Relaxed crystal structures

Tl3CuBrCl4 (C2/c), relaxed in r2SCAN+rVV10:
{"group": "C2/c", "cell": {"a": 15.503, "b": 8.796, "c": 7.17, "beta": 90.89}, "sites": [["Tl", "4e", 0, 0.5803, 0.25], ["Tl", "8f", 0.2189, 0.1956, 0.2682], ["Cu", "4a", 0, 0, 0], ["Br", "4e", 0, 0.2023, 0.25], ["Cl", "8f", 0.1075, 0.8884, 0.1593], ["Cl", "8f", 0.3371, 0.0345, -0.0042]]}

Tl2CuBeCl6 (P21/m), relaxed in r2SCAN+rVV10:
{"group": "P2_1/m", "cell": {"a": 8.255, "b": 6.588, "c": 9.212, "beta": 89.2}, "sites": [["Tl", "2e", 0.7833, 0.25, 0.4196], ["Tl", "2e", 0.5571, 0.25, 0.8223], ["Be", "2e", 0.2656, 0.25, 0.3348], ["Cu", "2a", 0, 0, 0], ["Cl", "2e", 0.1698, 0.25, 0.9212], ["Cl", "2e", 0.8265, 0.25, 0.0661], ["Cl", "4f", 0.1269, 0.0038, 0.2958], ["Cl", "2e", 0.464, 0.25, 0.2025], ["Cl", "2e", 0.3395, 0.25, 0.5442]]}

Tl2CuPdCl6 (P21/m), relaxed in r2SCAN+rVV10:
{"group": "P2_1/m", "cell": {"a": 9.288, "b": 6.799, "c": 8.483, "beta": 106.03}, "sites": [["Tl", "2e", 0.074, 0.75, 0.5501], ["Tl", "2e", 0.5368, 0.75, 0.7864], ["Pd", "2e", 0.2859, 0.25, 0.6943], ["Cu", "2a", 0, 0, 0], ["Cl", "2e", 0.1036, 0.25, 0.1741], ["Cl", "2e", 0.8816, 0.25, 0.8289], ["Cl", "4f", 0.2564, 0.0066, 0.8728], ["Cl", "4f", 0.3196, 0.0139, 0.5137]]}

K2CuPdCl6 (P21/m), relaxed in r2SCAN+rVV10:
{"group": "P2_1/m", "cell": {"a": 8.927, "b": 6.791, "c": 11.105, "beta": 118.06}, "sites": [["K", "2e", -0.008, 0.75, 0.6386], ["K", "2e", 0.5022, 0.75, 0.8529], ["Pd", "2e", 0.2481, 0.25, 0.7525], ["Cu", "2a", 0, 0, 0], ["Cl", "2e", 0.1504, 0.25, 0.1529], ["Cl", "2e", 0.8443, 0.25, 0.8587], ["Cl", "4f", 0.2373, 0.0085, 0.896], ["Cl", "4f", 0.2628, 0.0119, 0.6103]]}

K2CuBeCl6 (P21/m), relaxed in r2SCAN+rVV10:
{"group": "P2_1/m", "cell": {"a": 8.242, "b": 6.602, "c": 9.074, "beta": 90.16}, "sites": [["K", "2e", 0.7863, 0.25, 0.416], ["K", "2e", 0.5555, 0.25, 0.8308], ["Be", "2e", 0.274, 0.25, 0.3358], ["Cu", "2a", 0, 0, 0], ["Cl", "2e", 0.1683, 0.25, 0.9172], ["Cl", "2e", 0.8288, 0.25, 0.0681], ["Cl", "4f", 0.1353, 0.0038, 0.2975], ["Cl", "2e", 0.4701, 0.25, 0.199], ["Cl", "2e", 0.3555, 0.25, 0.5472]]}

Na2CuPdCl6 (P21/m), relaxed in r2SCAN+rVV10:
{"group": "P2_1/m", "cell": {"a": 8.395, "b": 6.709, "c": 9.852, "beta": 122.31}, "sites": [["Na", "2e", 1.0228, 0.75, 0.6418], ["Na", "2e", 0.5017, 0.75, 0.8342], ["Pd", "2e", 0.2611, 0.25, 0.7423], ["Cu", "2a", 0, 0, 0], ["Cl", "2e", 0.1722, 0.25, 0.1875], ["Cl", "2e", 0.8269, 0.25, 0.8271], ["Cl", "4f", 0.2559, 0.0036, 0.9042], ["Cl", "4f", 0.2649, 0.0053, 0.5798]]}

Tl2CuPdCl6 (P21/m), relaxed in r2SCAN+rVV10:
{"group": "P2_1/m", "cell": {"a": 9.083, "b": 6.75, "c": 11.927, "beta": 119.18}, "sites": [["Tl", "2e", 0.9677, 0.75, 0.635], ["Tl", "2e", 0.4922, 0.75, 0.8645], ["Pd", "2e", 0.2312, 0.25, 0.7577], ["Cu", "2a", 0, 0, 0], ["Cl", "2e", 0.1525, 0.25, 0.1412], ["Cl", "2e", 0.8367, 0.25, 0.869], ["Cl", "4f", 0.2191, 0.0087, 0.8905], ["Cl", "4f", 0.2472, 0.0104, 0.6262]]}

Tl2CuBeCl6 (P21/m), relaxed in r2SCAN+rVV10:
{"group": "P2_1/m", "cell": {"a": 6.574, "b": 6.588, "c": 11.547, "beta": 96.17}, "sites": [["Tl", "2e", 0.4981, 0.75, 0.2349], ["Tl", "2e", 0.8118, 0.25, 0.4816], ["Be", "2e", 0.2478, 0.25, 0.3187], ["Cu", "2a", 0, 0, 0], ["Cl", "2e", 0.2316, 0.25, 0.9846], ["Cl", "2e", 0.7669, 0.25, 0.0112], ["Cl", "4f", 0.0816, 0.0027, 0.2705], ["Cl", "2e", 0.5205, 0.25, 0.2562], ["Cl", "2e", 0.3062, 0.25, 0.5007]]}

Tl2CuBeCl6 (P21/m), relaxed in r2SCAN+rVV10:
{"group": "P2_1/m", "cell": {"a": 8.909, "b": 6.623, "c": 9.492, "beta": 117.03}, "sites": [["Tl", "2e", 0.9893, 0.25, 0.3512], ["Tl", "2e", 0.6174, 0.25, 0.6331], ["Be", "2e", 0.2765, 0.25, 0.7535], ["Cu", "2e", 0.1459, 0.25, 1.0052], ["Cl", "2e", 0.887, 0.25, -0.006], ["Cl", "2e", 0.2839, 0.25, 0.2708], ["Cl", "2e", 0.3949, 0.25, 0.9911], ["Cl", "2e", 0.0264, 0.25, 0.7287], ["Cl", "4f", 0.3136, 0.0073, 0.6513]]}

Tl2CuBeCl6 (P-1), relaxed in r2SCAN+rVV10:
{"group": "P-1", "cell": {"a": 6.636, "b": 8.408, "c": 9.025, "alpha": 90.69, "beta": 80.66, "gamma": 79.34}, "sites": [["Tl", "2i", 0.1834, 0.7562, 0.5801], ["Tl", "2i", 0.2818, 0.5471, 0.1577], ["Cu", "1a", 0, 0, 0], ["Cu", "1d", 0.5, 0, 0], ["Be", "2i", 0.272, 0.2776, 0.6712], ["Cl", "2i", 0.0435, 0.1447, 0.7071], ["Cl", "2i", 0.1878, 0.4755, 0.8151], ["Cl", "2i", 0.1897, 0.165, 0.0913], ["Cl", "2i", 0.298, 0.3567, 0.4569], ["Cl", "2i", 0.3116, 0.8289, 0.9156], ["Cl", "2i", 0.462, 0.8561, 0.2907]]}
